Crystal record: ScPt3Al2 (P63/mmc)

The starting structure is a guess, made by putting other elements into another crystal's structure, and relaxing or resizing it with learned potentials.

Our DFT code relaxed the cell in r2SCAN, with our DFT code's soft PAW datasets, plane waves to 500 eV, Gaussian smearing of 0.1 eV. That geometry also served for the hybrid HSE06 (our DFT code). A copy was also relaxed with PBEsol (our DFT code).

Computing times, on virtual CPUs of a shared AMD EPYC server
Method | k-points | One run
r2SCAN (our DFT code) | 9×9×3 | 39 s on 1 CPU
r2SCAN (VASP) | 9×9×3 | not given
PBEsol (our DFT code) | 9×9×3 | 17 s on 1 CPU
r2SCAN+SOC (our DFT code) | 9×9×3 | 60 s on 2 CPUs
HSE06 (our DFT code) | 9×9×3 | 70 s on 8 CPUs
HSE12s (our DFT code) | 9×9×3 | 85 s on 8 CPUs
One run is the wall time to compute the 12-atom cell from scratch, at fixed geometry with those k-points, plus any analysis of its bands, orbitals and charges, which differs between methods.

HSE06 tends to make a metal's bands too wide and its moments too large, so a GGA is often nearer to measurement. The density of states is a broadened average over interpolated bands, and can be 20% or more from the value at the Fermi level itself.

data_ScPt3Al2
_symmetry_space_group_name_H-M 'P63/mmc'
_symmetry_Int_Tables_number 194
_cell_length_a 4.272
_cell_length_b 4.272
_cell_length_c 12.106
_cell_angle_alpha 90
_cell_angle_beta 90
_cell_angle_gamma 120
loop_
_atom_site_label
_atom_site_fract_x
_atom_site_fract_y
_atom_site_fract_z
Al1 0.6667 0.3333 0.0809
Sc1 0 0 0.25
Pt1 0 0 0
Pt2 0.3333 0.6667 0.1316

Property | Method and value
Formation energy (eV/atom) | r2SCAN gives −1.253, PBEsol gives −1.165
Volume per atom (Å³) | r2SCAN gives 15.94, PBEsol gives 15.72
Bulk modulus (GPa) | PBEsol gives 173
Density of states within 0.4 eV of E_F (states/eV per atom) | r2SCAN gives 0.27, HSE06 gives 0.20, PBEsol gives 0.29
Shear modulus (GPa) | PBEsol gives 77
Debye temperature from elasticity (K) | PBEsol gives 337

It has no band gap in r2SCAN. It has none in HSE06 or HSE12s either.

At 0 K, PBEsol finds no imaginary vibration at the zone centre.